Relaxed structures: amorphous Zr95Sr5 oxide

A learned potential made each cell by melting and quenching, and DFT then relaxed it at 0 K.

A cell of the glass, with its volume free (O66Sr2Zr32), relaxed in r2SCAN+rVV10:
100
Lattice="10.6775 0 0 0 10.6775 0 0 0 10.6775" pbc="T T T"
O 5.148 6.441 0.342
Zr 0.991 1.171 0.462
O 2.72 2.49 0.574
Zr 8.807 9.585 0.677
Zr 5.995 4.656 0.792
O 8.048 7.544 0.839
Zr 1.223 7.433 0.946
O 10.597 2.942 0.968
Zr 1.633 4.274 0.97
Zr 3.883 10.157 1.031
O 7.784 0.667 1.173
O 5.789 9.448 1.297
O 7.07 2.97 1.424
O 5.054 1.309 1.493
O 10.446 5.812 1.459
O 10.368 0.038 1.649
O 2.51 6.015 1.68
O 2.378 8.899 1.787
O 2.114 0.736 2.204
O 4.482 3.954 2.176
Zr 8.953 2.717 2.256
Zr 6.482 7.79 2.35
O 6.2 5.691 2.546
O 0.043 8.106 2.601
O 8.098 9.37 2.672
Zr 6.41 0.377 2.922
Zr 3.612 2.13 2.851
O 2.052 3.58 2.866
O 4.468 7.687 3.049
O 8.578 4.516 3.096
Zr 0.971 9.864 3.059
O 4.245 10.526 3.105
Zr 4.006 5.694 3.175
Zr 9.752 6.33 3.302
O 8.037 1.551 3.705
O 10.37 2.676 3.867
O 7.808 7.024 3.864
O 0.597 5.474 4.026
O 5.338 1.95 4.126
O 6.303 9.332 4.201
Zr 7.025 4.921 4.49
O 10.258 10.321 4.533
Zr 4.317 9.117 4.691
O 5.41 6.004 4.791
Zr 8.444 8.91 4.779
O 2.151 9.624 4.753
O 2.758 2.109 4.935
Zr 1.239 3.784 4.853
O 3.049 5.073 4.92
O 9.972 7.548 5.13
Zr 9.482 1.389 5.208
O 8.343 5.106 5.937
Sr 1.668 7.39 5.928
O 8.105 10.566 5.88
O 4.164 0.067 5.983
O 5.859 3.905 6.007
O 4.056 7.673 6.004
Zr 4.614 2.215 6.067
Zr 1.892 0.467 6.256
O 0.537 2.269 6.303
O 0.59 5.159 6.533
Zr 4.395 5.56 6.511
O 7.845 7.921 6.566
O 8.615 2.078 6.918
Zr 9.439 6.55 6.877
O 6.063 9.599 7.322
O 0.162 0.101 7.375
O 3.664 3.711 7.426
O 2.394 9.487 7.543
O 5.81 1.506 7.591
Zr 7.471 0.391 7.714
O 3.096 1.328 7.725
O 2.782 6.156 7.789
O 0.125 7.77 7.823
Sr 7.33 4.037 8.095
O 5.543 6.213 8.137
Zr 4.261 10.213 8.094
Zr 10.131 2.074 8.362
Zr 1.293 4.732 8.39
Zr 6.736 7.985 8.351
O 9.874 4.102 8.512
O 8.341 6.626 8.641
Zr 0.792 9.368 8.884
O 1.323 2.711 9.131
O 4.805 8.546 9.232
O 8.038 1.786 9.272
Zr 3.55 2.639 9.295
O 7.749 9.614 9.358
Zr 3.836 6.732 9.502
O 10.304 0.415 9.777
O 4.713 0.653 9.833
O 5.459 3.315 9.913
O 2.975 4.648 9.933
O 2.264 7.913 9.936
O 0.668 5.724 10.024
O 2.245 10.528 10.197
Zr 9.224 6.171 10.424
O 10.342 8.378 10.494
Zr 6.485 1.605 10.605
O 7.816 4.862 10.572

A cell of the glass, with its volume free (O67SrZr33), relaxed in r2SCAN+rVV10:
101
Lattice="10.6992 0 0 0 10.6992 0 0 0 10.6992" pbc="T T T"
O 8.963 3.075 0.049
O 5.562 9.851 0.032
O 6.401 1.667 0.072
O 1.502 6.957 0.064
O 8.335 10.242 0.143
Zr 10.195 6.725 0.248
O 3.387 0.745 0.289
O 5.81 4.147 0.32
Zr 6.368 6.226 0.407
O 3.219 9.042 0.763
O 1.184 2.003 0.973
Zr 10.615 3.543 1.259
Zr 7.41 3.015 1.359
Zr 3.036 7.214 1.416
Zr 3.929 4.163 1.51
O 2.023 4.835 1.48
O 7.085 7.679 1.501
Zr 5.216 0.515 1.578
O 9.954 8.059 1.716
Zr 1.919 10.624 1.676
O 7.536 4.975 1.918
Zr 8.245 9.237 1.91
O 10.21 5.431 2.006
O 4.078 2.283 2.133
O 4.849 5.891 2.127
O 9.114 2.519 2.387
O 6.483 1.851 2.718
O 6.623 10.083 2.874
O 1.639 8.989 2.95
O 3.769 10.678 3.001
O 9.732 10.359 3.104
O 1.432 0.938 3.398
O 0.569 3.313 3.375
Zr 8.529 5.988 3.4
O 2.635 6.749 3.407
Zr 1.324 5.169 3.542
O 4.828 8.126 3.551
O 3.357 4.183 3.698
Zr 10.158 1.573 3.831
O 8.47 8.026 3.812
Zr 3.165 1.909 4.011
Zr 10.637 8.595 4.02
Zr 4.525 6.095 4.182
O 10.578 6.566 4.235
O 6.61 6.26 4.253
Zr 6.632 0.738 4.49
Zr 3.274 9.144 4.563
Zr 6.579 8.311 4.805
O 8.294 1.763 5.03
O 4.991 1.87 5.01
O 8.879 4.802 4.95
O 7.909 9.846 5.338
O 5.282 9.937 5.329
O 2.956 0.168 5.648
O 1.529 5.074 5.596
O 1.295 8.635 5.574
O 10.514 0.82 5.686
O 2.275 2.559 5.764
O 4.827 5.011 5.85
O 3.984 7.547 5.796
Sr 6.901 3.837 6.086
Zr 10.295 5.441 6.323
Zr 8.695 0.306 6.704
Zr 3.155 4.23 6.656
O 9.738 7.448 6.697
O 6.679 7.477 6.712
Zr 4.591 0.734 6.845
O 6.666 0.902 6.882
O 10.287 3.231 6.987
Zr 1.049 1.595 7.068
O 4.57 2.865 7.423
Zr 0.837 8.21 7.597
Zr 4.753 7.399 7.67
O 10.673 10.185 7.671
O 8.858 5.279 7.81
O 0.997 6.197 7.984
O 3.66 5.652 8.104
O 5.093 9.459 8.109
O 8.07 9.428 8.235
O 2.591 0.643 8.316
O 1.986 3.45 8.254
Zr 8.193 7.271 8.263
O 2.78 8.364 8.442
O 7.172 3.458 8.529
O 8.567 1.172 8.656
Zr 9.254 3.397 8.769
O 4.983 0.991 8.939
O 0.214 1.737 9.081
O 6.184 6.983 9.163
Zr 5.43 2.974 9.296
O 10.088 8.16 9.318
Zr 6.78 10.653 9.28
Zr 2.204 5.384 9.527
Zr 3.67 9.88 9.583
Zr 9.972 10.421 9.568
Zr 2.105 2.008 9.862
O 0.185 4.612 10.112
O 3.444 3.539 10.237
O 8.348 6.304 10.193
O 3.945 6.172 10.639
O 0.93 10.27 10.646

A cell of the glass, with its volume free (O66Sr2Zr32), relaxed in r2SCAN+rVV10:
100
Lattice="10.936 0 0 0 10.936 0 0 0 10.936" pbc="T T T"
Zr 3.7 4.68 0.207
Zr 6.667 8.056 0.197
O 4.376 1.146 0.284
O 10.675 1.753 0.291
Sr 8.099 1.368 0.507
O 1.616 5.406 0.574
O 2.897 8.262 0.715
O 9.835 10.156 0.661
O 7.048 6.011 0.751
Zr 0.777 0.146 1.064
O 0.328 7.643 1.157
O 5.16 9.338 1.346
O 10.405 4.418 1.666
O 2.803 10.533 1.684
O 3.329 3.406 1.757
O 4.659 5.521 1.894
O 7.682 8.734 1.871
Zr 9.729 8.686 2.177
Zr 3.55 1.425 2.274
O 1.436 1.622 2.348
Zr 0.515 5.906 2.38
O 7.317 3.471 2.635
Zr 6.578 5.302 2.629
O 9.497 6.667 2.68
Zr 3.403 8.568 2.692
O 0.357 9.908 2.72
O 7.695 0.589 2.893
Zr 6.321 9.971 2.973
O 4.871 0.375 3.423
O 2.712 6.652 3.389
Zr 3.47 4.574 3.506
O 5.135 8.144 3.573
O 1.346 4.526 3.709
O 9.911 2.593 3.799
Zr 8.041 2.21 4.033
Zr 0.933 2.544 4.105
O 3.164 2.462 4.136
O 7.269 6.552 4.059
O 5.345 4.764 4.306
O 9.431 9.041 4.251
O 2.604 9.441 4.275
O 0.405 7.241 4.402
Zr 9.244 6.776 4.688
Zr 0.622 9.548 4.778
O 6.762 9.471 4.884
O 0.816 0.69 5.031
Zr 5.942 7.608 5.382
O 6.808 2.889 5.647
O 3.197 4.764 5.643
O 9.622 5.063 5.559
Zr 2.12 6.712 5.554
Sr 3.687 0.604 5.797
O 8.885 1.035 5.826
Zr 8.392 9.947 6.025
O 4.004 7.372 6.17
O 8.272 7.749 6.17
O 0.853 3.017 6.425
Zr 5.263 4.333 6.367
O 1.546 8.489 6.455
O 10.467 9.961 6.516
O 6.367 6.001 6.679
O 6.719 0.224 6.862
Zr 10.84 1.153 6.946
O 1.152 5.674 7.043
O 4.069 2.648 7.272
Zr 7.546 2.062 7.354
Zr 10.286 4.535 7.353
O 5.941 8.458 7.421
O 1.772 0.462 7.463
O 9.46 2.666 7.717
Zr 2.409 4 7.693
O 4.046 5.241 7.879
Zr 7.708 7.192 8.045
O 8.234 9.371 8.02
O 6.386 3.627 8.191
Zr 1.232 9.611 8.152
Zr 4.397 7.218 8.325
O 8.716 5.45 8.373
O 10.365 0.059 8.734
Zr 6.284 10.245 8.673
O 4.411 0.169 8.836
O 2.787 8.469 8.896
O 0.632 4.134 9.002
O 6.803 1.338 9.199
Zr 4.784 2.198 9.301
O 6.196 6.507 9.306
O 0.104 8.265 9.336
O 3.093 3.331 9.646
Zr 9.427 9.503 9.719
O 5.188 8.773 9.823
Zr 7.154 4.725 9.944
O 3.445 6.319 10.011
O 8.372 7.695 9.99
O 1.716 10.443 10.279
O 7.405 10.027 10.409
O 8.712 3.621 10.494
Zr 1.66 7.306 10.498
O 5.543 3.724 10.668
Zr 3.711 10.089 10.701
Zr 10.709 3.653 10.849

A cell of the glass, with its volume free (O66Sr2Zr32), relaxed in r2SCAN+rVV10:
100
Lattice="10.991 0 0 0 10.991 0 0 0 10.991" pbc="T T T"
O 4.058 3.533 0.145
O 5.044 9.667 0.071
Zr 0.821 9.407 0.178
O 0.31 5.195 0.342
O 5.195 6.127 0.423
O 2.759 8.978 0.574
O 4.099 0.97 0.667
Zr 9.377 0.846 0.78
O 6.792 4.189 0.833
Zr 9.933 6.77 0.784
Zr 5.788 2.527 0.878
O 9.806 8.746 0.899
Sr 7.31 9.144 0.944
O 10.188 2.772 1.205
O 7.687 6.745 1.227
O 7.481 1.368 1.342
Zr 3.401 5.159 1.284
O 0.122 10.859 1.495
Zr 3.891 10.28 1.883
O 2.244 3.109 1.973
O 0.81 8.187 2.213
Zr 0.345 4.116 2.259
Zr 6.192 6.052 2.409
O 4.028 6.936 2.388
O 10.019 5.745 2.467
O 1.879 5.539 2.587
O 5.685 10.262 2.589
O 8.763 10.598 2.584
O 4.711 4.44 2.817
O 5.673 2.141 3.041
Zr 10.484 9.528 3.03
Zr 7.1 0.575 3.262
Zr 2.34 7.357 3.447
O 6.402 7.699 3.49
O 2.863 9.362 3.499
O 3.202 0.922 3.554
Zr 3.657 2.896 3.745
O 7.456 5.066 3.735
O 10.564 3.852 4.025
O 9.341 8.083 3.954
O 8.03 1.994 4.384
O 0.39 10.712 4.438
Zr 9.748 5.877 4.468
Zr 6.774 3.469 4.677
O 0.631 6.689 4.652
Zr 7.546 8.249 4.909
O 7.18 10.327 4.976
Zr 2.352 10.734 5.014
O 2.502 3.8 5.208
O 4.915 2.929 5.43
Sr 10.228 1.922 5.467
O 3.001 6.986 5.489
O 8.354 6.572 5.875
O 4.093 9.884 6.012
Zr 1.557 5.444 6.065
O 10.488 5.019 6.229
O 2.368 1.198 6.47
O 7.649 3.742 6.485
O 6.327 8.419 6.571
Zr 6.025 10.564 6.671
O 1.464 9.492 6.868
Zr 3.225 8.334 7.082
Zr 3.585 2.895 7.176
O 7.745 0.972 7.368
O 5.1 1.161 7.519
O 9.009 9.364 7.539
O 10.833 0.982 7.612
Zr 8.81 5.211 7.569
O 1.397 6.898 7.677
O 2.333 4.466 7.782
Zr 6.688 2.627 8.15
O 5.102 3.775 8.076
Zr 10.844 8.267 8.11
Zr 1.638 0.256 8.308
O 7.013 6.03 8.284
Zr 7.36 8.055 8.261
O 9.27 7.088 8.363
O 4.184 7.424 8.543
Zr 9.212 0.174 8.558
O 10.565 4.762 8.646
O 6.228 9.982 8.594
O 3.291 9.938 8.72
O 3.142 1.704 8.998
O 8.057 3.799 9.125
O 0.093 9.93 9.204
Zr 1.373 5.491 9.405
Zr 4.759 0.156 9.575
O 9.642 1.751 9.908
O 6.113 1.734 9.972
O 0.376 7.517 10.044
O 1.191 3.4 10.051
O 6.547 7.732 10.07
Zr 9.987 3.706 10.261
Zr 6.984 5.634 10.354
O 8.59 10.553 10.397
O 1.596 0.371 10.479
O 8.968 5.546 10.519
Zr 4.297 7.789 10.458
O 2.79 6.259 10.649
Zr 2.43 2.175 10.965

A cell of the glass, with its volume free (O66Sr2Zr32), relaxed in r2SCAN+rVV10:
100
Lattice="10.7159 0 0 0 10.7159 0 0 0 10.7159" pbc="T T T"
Zr 10.59 0.968 0.189
O 4.161 4.393 0.319
O 1.546 4.953 0.627
O 6.582 5.62 0.603
O 0.623 7.541 0.728
O 8.615 7.748 0.779
Zr 3.849 10.136 0.78
Zr 7 8.902 0.948
O 1.885 10.544 0.865
O 8.707 1.539 1.025
O 1.093 2.508 1.142
O 9.459 4.861 1.088
O 5.917 0.029 1.183
Zr 5.792 4.002 1.475
O 3.749 1.276 1.74
Zr 10.216 8.948 1.716
Zr 2.374 7.22 1.849
O 10.578 0.325 2.24
Zr 0.318 4.274 2.235
Zr 8.285 6.135 2.18
O 3.87 8.665 2.176
O 8.27 9.929 2.385
Zr 1.815 1.18 2.618
O 6.837 2.288 2.593
O 6.727 7.717 2.639
O 4.002 6.161 2.699
Zr 5.324 1.059 3.027
O 6.975 4.869 3.039
Zr 8.775 1.396 3.053
O 1.071 8.396 3.064
O 1.476 5.767 3.185
O 4.708 3.454 3.335
O 9.304 7.718 3.286
O 10.116 2.841 3.387
O 2.058 3.112 3.568
O 9.741 5.366 3.646
Zr 5.031 7.6 3.852
O 5.871 9.921 3.898
Zr 3.208 4.848 4.099
O 3.503 0.78 4.229
Zr 7.878 8.936 4.302
O 0.939 0.737 4.453
Zr 0.23 7.151 4.634
Zr 6.309 3.722 4.663
O 8.735 0.143 4.777
O 8.111 2.643 4.833
O 5.038 5.69 5.001
O 5.957 1.517 5.079
O 3.897 8.624 5.143
Zr 9.516 4.135 5.335
O 6.581 7.701 5.279
Zr 2.326 1.984 5.521
O 2.38 6.312 5.543
O 9.454 8.533 5.634
O 7.748 5.141 5.731
Zr 10.651 10.299 5.745
Zr 4.82 10.485 5.683
O 1.167 8.683 5.776
O 3.094 3.828 5.911
O 10.641 5.714 6.119
O 0.605 3.213 6.183
Zr 7.665 1.346 6.485
O 5.742 3.722 6.598
Zr 6.266 6.108 6.74
O 6.595 10.212 6.761
O 1.264 0.848 6.94
O 3.799 1.333 6.861
Zr 1.737 4.926 7.013
Zr 2.748 8.062 6.957
O 9.458 0.435 7.234
O 8.899 3.096 7.177
O 4.106 9.607 7.358
Zr 10.573 2.178 7.902
O 7.163 7.553 7.926
O 4.589 7.168 7.965
O 1.795 6.641 8.091
O 6.684 1.703 8.283
O 1.784 9.32 8.32
Zr 2.827 0.314 8.437
Zr 5.173 3.199 8.458
Sr 9.284 8.636 8.504
Zr 5.802 8.956 8.461
O 3.358 4.476 8.596
O 6.08 5.061 8.687
O 0.788 4.065 8.823
O 9.87 6.458 9.176
O 1.25 1.539 9.4
O 9.276 1.9 9.491
O 3.766 2.029 9.492
Sr 8.4 4.651 9.533
O 4.344 10.182 9.621
O 7.293 9.913 9.709
Zr 0.911 6.294 9.877
Zr 4.769 6.169 9.961
Zr 2.374 3.374 10.144
Zr 7.385 1.215 10.212
O 5.615 8.006 10.423
O 6.364 2.924 10.5
O 3.036 7.047 10.614
O 10.029 9.858 10.563

A cell of the glass, with its volume free (O67SrZr33), relaxed in r2SCAN+rVV10:
101
Lattice="10.7213 0 0 0 10.7213 0 0 0 10.7213" pbc="T T T"
Zr 7.945 1.784 0.142
O 0.808 8.502 0.134
O 6.709 0.145 0.165
O 7.491 8.144 0.192
Zr 9.575 7.799 0.349
Zr 4.863 4.241 0.365
O 9.283 10.002 0.489
O 10.234 1.892 0.609
O 0.802 4.381 0.732
Zr 2.85 8.186 0.748
Zr 0.57 10.599 0.692
O 2.146 1.374 0.868
O 6.133 5.788 0.92
O 8.45 3.604 1.282
O 9.058 6.02 1.309
O 4.616 8.894 1.425
O 4.651 1.065 1.819
O 3.36 4.499 1.916
O 7.967 1.288 2.225
O 2.127 6.924 2.207
O 2.032 9.816 2.164
O 5.78 3.674 2.331
Zr 8.352 9.908 2.337
Zr 7.537 5.074 2.414
O 9.954 8.384 2.403
Zr 9.843 2.357 2.605
O 10.434 0.304 2.683
Zr 1.295 4.906 2.672
Zr 2.775 1.113 2.761
O 1.41 2.709 3.081
O 7.526 7.996 3.059
O 6.375 10.287 3.114
Zr 5.487 8.476 3.209
Zr 6.125 1.654 3.338
O 10.1 4.259 3.273
Zr 4.4 4.453 3.731
O 5.51 6.319 3.725
Zr 1.684 8.305 3.671
O 7.582 3.273 3.923
O 4.105 2.339 4.02
O 0.38 6.459 3.984
O 3.652 9 4.093
Zr 9.294 7.614 4.225
O 8.207 5.787 4.331
O 8.746 9.926 4.34
O 1.806 0.649 4.542
O 2.449 4.601 4.473
O 9.808 1.991 4.657
O 0.239 8.869 4.94
Zr 10.518 0.142 5.09
O 6.294 0.962 5.3
Zr 8.949 3.906 5.269
O 2.459 7.283 5.325
Zr 1.824 2.548 5.391
O 5.82 8.573 5.39
O 5.196 4.658 5.652
Zr 6.358 6.499 5.731
O 0.296 3.887 5.869
Zr 1.182 5.759 5.855
Zr 7.447 9.967 5.947
O 8.204 7.916 6.021
Zr 3.796 8.503 6.19
O 3.662 10.573 6.539
O 9.19 0.078 6.705
O 3.328 2.692 6.702
O 0.866 1.163 6.814
O 7.704 5.306 6.819
O 10.471 6.602 6.866
O 4.691 6.767 6.933
Zr 5.068 1.227 6.985
O 8.545 2.879 6.986
O 2.361 5.259 7.387
Zr 4.193 4.541 7.487
O 6.498 10.56 7.648
O 5.671 2.989 7.658
O 2.345 8.766 7.683
Zr 8.824 6.916 8.005
Zr 9.897 1.726 8.076
Zr 2.366 10.656 8.249
O 6.933 7.734 8.255
Zr 7.235 3.961 8.399
O 4.078 0.917 8.922
O 0.291 3.45 8.922
Sr 1.654 6.875 8.91
O 9.276 8.61 8.983
O 5.455 5.165 9.051
O 8.571 0.709 9.184
O 0.837 0.813 9.39
O 7.992 5.571 9.44
Zr 7.497 9.63 9.357
O 8.706 3.103 9.456
O 5.37 9.098 9.644
O 10.271 6.359 9.694
O 3.32 3.721 9.759
Zr 5.891 7.098 9.954
O 2.793 9.855 10.215
Zr 1.591 2.856 10.264
O 3.768 6.831 10.336
O 6.27 2.919 10.383
Zr 9.644 4.607 10.517
Zr 4.669 10.707 10.697
